Relaxed surfaces of Zr4MnCu (I422)

Miller indices refer to the conventional cell with roughly a = 6.7 Å, c = 5.3 Å. A slab's termination, or an adsorbate's site, needn't be the most stable one. Unless it was free, the lattice is the bulk crystal's, which may come from another functional.

A (111) slab (14 Cu, 14 Mn and 56 Zr atoms), relaxed in r2SCAN:
84
Lattice="9.6071 0 0 0 14.0463 0 0 0 27.2177" pbc="T T F"
Cu 4.969 0.021 7.66
Mn 7.253 12.624 7.764
Zr 7.343 1.57 7.989
Zr 2.554 8.532 8.001
Zr 5.874 4.447 8.523
Zr 0.994 11.458 8.531
Zr 8.653 4.569 8.647
Zr 4.012 11.514 8.618
Zr 2.426 0.508 9.04
Mn 9.589 8.941 8.99
Zr 7.12 7.487 9.08
Cu 0.1 2.066 9.231
Mn 4.796 2.076 9.175
Cu 4.894 9.043 9.297
Zr 2.459 3.634 9.451
Zr 7.288 10.512 9.661
Zr 8.839 13.532 10.05
Zr 0.998 6.539 10.08
Zr 5.76 13.527 10.136
Zr 4.03 6.537 10.176
Zr 7.242 2.48 10.714
Zr 2.418 9.465 10.668
Mn 0.14 3.964 10.956
Cu 4.818 3.968 10.971
Cu 0.043 10.96 10.975
Mn 4.896 10.984 11.089
Zr 2.462 12.54 11.177
Zr 7.257 5.492 11.258
Zr 0.961 1.374 11.821
Zr 3.968 1.421 11.843
Zr 8.793 8.411 11.77
Zr 5.773 8.389 11.914
Zr 2.47 4.364 12.438
Zr 7.279 11.323 12.572
Cu 0.078 5.87 12.699
Mn 0.051 12.858 12.707
Mn 4.848 5.861 12.796
Cu 4.866 12.901 12.767
Zr 2.468 7.43 12.94
Zr 7.263 0.363 12.977
Zr 8.806 3.299 13.55
Zr 5.733 3.307 13.602
Zr 0.929 10.319 13.608
Zr 4.003 10.328 13.66
Zr 2.46 13.263 14.232
Zr 7.272 6.196 14.269
Cu 0.063 0.726 14.442
Mn 0.045 7.765 14.413
Mn 4.855 0.768 14.502
Cu 4.882 7.756 14.51
Zr 2.476 2.303 14.637
Zr 7.273 9.262 14.771
Zr 0.97 5.237 15.295
Zr 3.99 5.215 15.44
Zr 8.772 12.206 15.366
Zr 5.764 12.253 15.388
Zr 7.266 1.086 16.032
Zr 2.454 8.134 15.951
Mn 0.093 2.642 16.12
Cu 4.846 2.666 16.234
Cu 0.014 9.659 16.238
Mn 4.943 9.662 16.254
Zr 7.221 4.161 16.542
Zr 2.438 11.146 16.495
Zr 8.834 7.089 17.033
Zr 0.957 0.099 17.072
Zr 5.802 7.087 17.13
Zr 4.035 0.093 17.159
Zr 2.486 3.114 17.548
Zr 7.263 9.992 17.758
Cu 0.091 4.584 17.912
Cu 4.903 11.56 17.978
Mn 9.6 11.551 18.035
Zr 2.316 6.14 18.129
Mn 4.785 4.686 18.221
Zr 7.229 13.119 18.169
Zr 8.816 2.113 18.591
Zr 3.85 9.057 18.562
Zr 5.796 2.168 18.678
Zr 1.07 9.18 18.685
Zr 7.358 5.093 19.208
Zr 2.54 12.056 19.22
Mn 2.452 1.003 19.445
Cu 0.167 13.607 19.549

A (321) slab (14 Cu, 14 Mn and 56 Zr atoms), relaxed in r2SCAN with the first 30 atoms held:
84
Lattice="10.938 0 0 4.6883 12.4025 0 0 0 26.9928" pbc="T T F"
Zr 2.814 3.682 11.519
Zr 8.283 3.682 11.519
Cu 5.938 10.276 11.68
Cu 11.407 10.276 11.68
Zr 2.735 0.311 11.785
Zr 8.204 0.311 11.785
Zr 8.673 9.965 12.443
Zr 14.142 9.965 12.443
Mn 0 0 12.548
Mn 5.469 0 12.548
Zr 3.125 6.595 12.709
Zr 8.594 6.595 12.709
Zr 5.783 7.934 13.255
Zr 11.252 7.934 13.255
Cu 4.219 2.126 13.416
Cu 9.688 2.126 13.416
Zr 5.704 4.563 13.522
Zr 11.173 4.563 13.522
Zr 1.485 1.815 14.179
Zr 6.954 1.815 14.179
Mn 2.969 4.252 14.284
Mn 8.438 4.252 14.284
Zr 6.094 10.847 14.445
Zr 11.563 10.847 14.445
Zr 8.752 12.186 14.992
Zr 14.221 12.186 14.992
Cu 7.188 6.378 15.152
Cu 12.657 6.378 15.152
Zr 8.673 8.816 15.258
Zr 14.142 8.816 15.258
Zr 4.512 5.929 7.74
Zr 9.981 5.929 7.74
Cu 5.512 1.787 8.273
Cu 10.981 1.787 8.273
Zr 6.883 7.43 8.323
Zr 12.352 7.43 8.323
Zr 6.984 4.191 8.429
Zr 12.453 4.191 8.429
Mn 4.177 3.843 8.974
Mn 9.646 3.843 8.974
Zr 2.803 1.486 9.136
Zr 8.272 1.486 9.136
Zr 7.464 10.534 9.447
Zr 12.933 10.534 9.447
Zr 4.591 11.849 9.894
Zr 10.06 11.849 9.894
Cu 2.942 6.013 9.961
Cu 8.411 6.013 9.961
Zr 4.43 8.476 9.976
Zr 9.899 8.476 9.976
Zr 5.651 5.714 10.683
Zr 11.12 5.714 10.683
Mn 7.172 8.185 10.823
Mn 12.641 8.185 10.823
Zr 5.594 2.348 10.924
Zr 11.063 2.348 10.924
Zr 4.443 6.073 15.931
Zr 9.912 6.073 15.931
Mn 5.936 8.521 15.992
Mn 11.405 8.521 15.992
Zr 4.445 2.647 16.228
Zr 9.914 2.647 16.228
Zr 1.611 4.037 16.803
Zr 7.08 4.037 16.803
Zr 1.523 0.705 16.896
Zr 6.992 0.705 16.896
Cu 4.641 10.63 16.949
Cu 10.11 10.63 16.949
Zr 7.302 10.294 17.533
Zr 12.771 10.294 17.533
Zr 7.321 6.985 17.783
Zr 12.79 6.985 17.783
Mn 4.258 0.243 17.942
Mn 9.727 0.243 17.942
Zr 4.466 8.259 18.225
Zr 9.935 8.259 18.225
Zr 4.59 4.958 18.531
Zr 10.059 4.958 18.531
Cu 3.077 2.497 18.689
Cu 8.546 2.497 18.689
Zr 5.811 2.308 19.12
Zr 11.28 2.308 19.12
Mn 1.845 4.681 19.632
Mn 7.314 4.681 19.632

A (001) slab (8 Cu, 8 Mn and 32 Zr atoms), relaxed in r2SCAN:
48
Lattice="9.3768 0 0 0 9.6071 0 0 0 25.4583" pbc="T T F"
Mn 0 0 7.337
Cu 4.688 0 7.613
Zr 7.023 0.885 8.919
Zr 0.79 2.357 8.946
Zr 3.866 2.406 8.919
Zr 7.038 3.941 8.938
Zr 2.339 5.666 8.938
Zr 5.51 7.201 8.919
Zr 8.586 7.25 8.946
Zr 2.353 8.722 8.919
Cu 0 0 10.142
Mn 4.688 0 10.11
Cu 4.688 4.804 10.071
Mn 0 4.804 10.154
Zr 2.35 0.897 11.416
Zr 5.55 2.396 11.388
Zr 8.511 2.417 11.404
Zr 2.325 3.9 11.362
Zr 7.052 5.707 11.362
Zr 0.866 7.19 11.404
Zr 3.827 7.211 11.388
Zr 7.027 8.71 11.416
Mn 0 0 12.749
Cu 4.688 0 12.716
Cu 0 4.804 12.742
Mn 4.688 4.804 12.707
Zr 7.037 3.906 14.042
Zr 2.339 5.701 14.042
Zr 7.014 0.903 14.095
Zr 0.862 2.407 14.07
Zr 3.822 2.387 14.054
Zr 5.555 7.22 14.054
Zr 8.515 7.2 14.07
Zr 2.363 8.704 14.095
Mn 4.688 0 15.303
Mn 0 4.804 15.344
Cu 4.688 4.804 15.316
Cu 0 0 15.389
Zr 2.349 0.862 16.52
Zr 5.479 2.447 16.512
Zr 8.555 2.399 16.538
Zr 2.334 3.918 16.539
Zr 7.042 5.689 16.539
Zr 0.821 7.208 16.538
Zr 3.898 7.16 16.512
Zr 7.027 8.745 16.52
Cu 0 4.804 17.844
Mn 4.688 4.804 18.122

A (301) slab (12 Cu, 12 Mn and 48 Zr atoms), relaxed in r2SCAN with the first 30 atoms held:
72
Lattice="9.1381 0 0 -4.8108 12.533 0 0 0 26.8529" pbc="T T F"
Mn 2.244 4.544 11.127
Mn -0.161 10.81 11.127
Zr 5.349 1.003 11.613
Zr 2.944 7.269 11.613
Zr 8.439 0.956 11.669
Zr 6.033 7.223 11.669
Cu 0 3.682 12.155
Cu -2.405 9.949 12.155
Zr 2.325 2.139 12.613
Zr -0.081 8.406 12.613
Zr 4.569 4.363 12.726
Zr 2.164 10.63 12.726
Mn 6.894 2.821 13.183
Mn 4.488 9.087 13.183
Zr -1.545 5.547 13.67
Zr 1.545 5.5 13.725
Zr -3.95 11.813 13.67
Zr -0.861 11.766 13.725
Cu 4.65 1.959 14.212
Cu 2.244 8.226 14.212
Zr 6.974 0.417 14.669
Zr 4.569 6.683 14.669
Zr 0.081 2.64 14.782
Zr -2.325 8.907 14.782
Mn 2.405 1.098 15.24
Mn 0 7.364 15.24
Zr 3.105 3.824 15.726
Zr 0.699 10.09 15.726
Zr 6.194 3.777 15.782
Zr 3.789 10.043 15.782
Zr -0.925 4.331 7.836
Zr 5.294 4.252 7.79
Zr 2.889 10.518 7.79
Zr -3.331 10.598 7.836
Cu 2.273 0.901 8.079
Cu -0.133 7.168 8.079
Zr 2.181 5.482 8.619
Zr -0.224 11.749 8.619
Zr 6.8 1.62 8.734
Zr 4.395 7.887 8.734
Mn -0.026 0.084 8.873
Mn -2.432 6.35 8.873
Zr 0.704 2.779 9.62
Zr -1.702 9.046 9.62
Zr 3.813 2.608 9.653
Zr 1.407 8.875 9.653
Cu 4.48 5.424 10.074
Cu 2.075 11.691 10.074
Zr 6.804 3.898 10.545
Zr 4.398 10.165 10.545
Zr -0.084 6.067 10.599
Zr -2.49 12.333 10.599
Cu 0.15 0.249 16.268
Cu -2.255 6.516 16.268
Zr 0.093 4.878 16.733
Zr -2.313 11.145 16.733
Zr 4.676 0.96 16.781
Zr 2.27 7.226 16.781
Mn 4.581 5.733 17.372
Mn 2.176 12 17.372
Zr 1.735 1.95 17.742
Zr 7.754 2.199 17.729
Zr -0.671 8.217 17.742
Zr 5.349 8.466 17.729
Cu 2.414 4.746 18.289
Cu 0.008 11.012 18.289
Zr 4.735 3.292 18.509
Zr 2.329 9.559 18.509
Zr 6.936 5.294 18.59
Zr 4.531 11.561 18.59
Mn 0.322 3.871 19.432
Mn -2.084 10.138 19.432
